Relaxed crystal structures

Cd2Nb2O7 (Ima2), relaxed in r2SCAN:
{"group": "Ima2", "cell": {"a": 7.332, "b": 10.405, "c": 7.381}, "sites": [["Cd", "4a", 0, 0.5, 0.01], ["Cd", "4b", 0.25, 0.7437, 0.2543], ["Nb", "4a", 0, 0, 0.0099], ["Nb", "4b", 0.25, 0.2563, 0.2639], ["O", "4b", 0.25, 0.6256, -0.0022], ["O", "4b", 0.25, 0.3199, -0.0044], ["O", "4b", 0.25, 0.9332, -0.011], ["O", "8c", 0.441, 0.1268, 0.1846], ["O", "8c", 0.4459, 0.1244, 0.7992]]}

Hg2Nb2O7 (Ima2), relaxed in r2SCAN:
{"group": "Ima2", "cell": {"a": 7.397, "b": 10.495, "c": 7.455}, "sites": [["Hg", "4a", 0, 0.5, 0.005], ["Hg", "4b", 0.25, 0.7454, 0.2503], ["Nb", "4a", 0, 0, 0.0073], ["Nb", "4b", 0.25, 0.256, 0.2617], ["O", "4b", 0.25, 0.6253, -0.0046], ["O", "4b", 0.25, 0.3166, -0.0073], ["O", "4b", 0.25, 0.9361, -0.0124], ["O", "8c", 0.4375, 0.1263, 0.1787], ["O", "8c", 0.4429, 0.1248, 0.7998]]}

Cd2TaNbO7 (Imma), relaxed in r2SCAN:
{"group": "Imma", "cell": {"a": 7.346, "b": 7.348, "c": 10.391}, "sites": [["Cd", "4b", 0, 0, 0.5], ["Cd", "4d", 0.25, 0.25, 0.75], ["Nb", "4a", 0, 0, 0], ["Ta", "4c", 0.25, 0.25, 0.25], ["O", "4e", 0, 0.25, 0.6251], ["O", "4e", 0, 0.25, 0.318], ["O", "4e", 0, 0.25, 0.9319], ["O", "16j", 0.1933, 0.4429, 0.125]]}

LaCdTiNbO7 (Imma), relaxed in PBEsol:
{"group": "Imma", "cell": {"a": 7.185, "b": 7.526, "c": 10.233}, "sites": [["La", "4b", 0, 0, 0.5], ["Cd", "4d", 0.25, 0.25, 0.75], ["Nb", "4a", 0, 0, 0], ["Ti", "4c", 0.25, 0.25, 0.25], ["O", "4e", 0, 0.25, 0.6384], ["O", "4e", 0, 0.25, 0.3243], ["O", "4e", 0, 0.25, 0.9311], ["O", "16j", 0.1991, 0.4383, 0.1234]]}

HgCdNb2O7 (Ima2), relaxed in r2SCAN:
{"group": "Ima2", "cell": {"a": 7.28, "b": 10.472, "c": 7.514}, "sites": [["Hg", "4a", 0, 0.5, 0.0075], ["Cd", "4b", 0.25, 0.7369, 0.2647], ["Nb", "4a", 0, 0, 0.0161], ["Nb", "4b", 0.25, 0.2566, 0.2699], ["O", "4b", 0.25, 0.6215, 0.002], ["O", "4b", 0.25, 0.3139, 0.0001], ["O", "4b", 0.25, 0.9339, -0.0127], ["O", "8c", 0.4423, 0.1271, 0.1851], ["O", "8c", 0.4491, 0.1281, 0.8087]]}

HgCd3Nb4O14 (C2), relaxed in r2SCAN:
{"group": "I2", "cell": {"a": 10.438, "b": 7.475, "c": 7.296, "beta": 91.55}, "sites": [["Hg", "2b", 0.5, 0.0051, 0], ["Cd", "2a", 0, 0.5176, 0], ["Cd", "4c", 0.7406, 0.2594, 0.256], ["Nb", "2a", 0, 0.0034, 0], ["Nb", "2b", 0.5, 0.5188, 0], ["Nb", "4c", 0.2552, 0.268, 0.2431], ["O", "4c", 0.6238, 0.0001, 0.2461], ["O", "4c", 0.3182, 0.9969, 0.2585], ["O", "4c", 0.9335, 0.9857, 0.2486], ["O", "4c", 0.1289, 0.1851, 0.4447], ["O", "4c", 0.1255, 0.1788, 0.0611], ["O", "4c", 0.1291, 0.8094, 0.4473], ["O", "4c", 0.1245, 0.7967, 0.0523]]}

CaCdNb2O7 (Ima2), relaxed in PBEsol:
{"group": "Ima2", "cell": {"a": 7.247, "b": 10.348, "c": 7.488}, "sites": [["Cd", "4a", 0, 0.5, 0.01], ["Ca", "4b", 0.25, 0.7545, 0.2469], ["Nb", "4a", 0, 0, -0.0078], ["Nb", "4b", 0.25, 0.2401, 0.2651], ["O", "4b", 0.25, 0.6135, 0.0016], ["O", "4b", 0.25, 0.316, 0.0034], ["O", "4b", 0.25, 0.9273, -0.0015], ["O", "8c", 0.4461, 0.126, 0.1866], ["O", "8c", 0.4447, 0.1274, 0.8089]]}

Cd2Nb2O7 (I41md), relaxed in r2SCAN:
{"group": "I4_1md", "cell": {"a": 7.344, "c": 10.442}, "sites": [["Cd", "8b", 0, 0.2565, 0.494], ["Nb", "8b", 0, 0.244, 0.9909], ["O", "4a", 0, 0, 0.3757], ["O", "4a", 0, 0, 0.6917], ["O", "4a", 0, 0, 0.0731], ["O", "16c", 0.1962, 0.1925, 0.879]]}

Cd4TaNb3O14 (R-3m), relaxed in r2SCAN:
{"group": "R-3m", "cell": {"a": 7.347, "c": 17.995}, "sites": [["Cd", "3b", 0, 0, 0.5], ["Cd", "9e", 0.5, 0, 0], ["Ta", "3a", 0, 0, 0], ["Nb", "9d", 0.5, 0, 0.5], ["O", "6c", 0, 0, 0.3751], ["O", "18h", 0.1288, 0.8712, 0.1895], ["O", "18h", 0.8713, 0.1287, 0.0606]]}

Cd3ZnNb4O14 (C2), relaxed in PBEsol:
{"group": "I2", "cell": {"a": 10.308, "b": 7.402, "c": 7.251, "beta": 90.72}, "sites": [["Zn", "2b", 0.5, 0.0591, 0], ["Cd", "2a", 0, 0.519, 0], ["Cd", "4c", 0.7482, 0.2599, 0.2562], ["Nb", "2a", 0, 0.0033, 0], ["Nb", "2b", 0.5, 0.5076, 0], ["Nb", "4c", 0.2518, 0.2658, 0.2477], ["O", "4c", 0.6164, 0.0084, 0.2305], ["O", "4c", 0.3211, 0.9941, 0.2539], ["O", "4c", 0.9303, 0.9857, 0.2495], ["O", "4c", 0.1313, 0.1731, 0.4411], ["O", "4c", 0.1274, 0.1824, 0.0549], ["O", "4c", 0.1199, 0.7896, 0.4428], ["O", "4c", 0.1246, 0.7976, 0.0524]]}

CsNdNb2O7 (Pmc21), relaxed in PBEsol:
{"group": "Pmc2_1", "cell": {"a": 11.226, "b": 5.417, "c": 5.459}, "sites": [["Cs", "2b", 0.5, 0.2609, 0.3125], ["Nd", "2a", 0, 0.2489, 0.2901], ["Nb", "4c", 0.2013, 0.7487, 0.3278], ["O", "2a", 0, 0.6767, 0.3549], ["O", "4c", 0.3567, 0.8001, 0.3193], ["O", "4c", 0.1439, 0.9671, 0.0574], ["O", "4c", 0.1906, 0.4446, 0.1429]]}
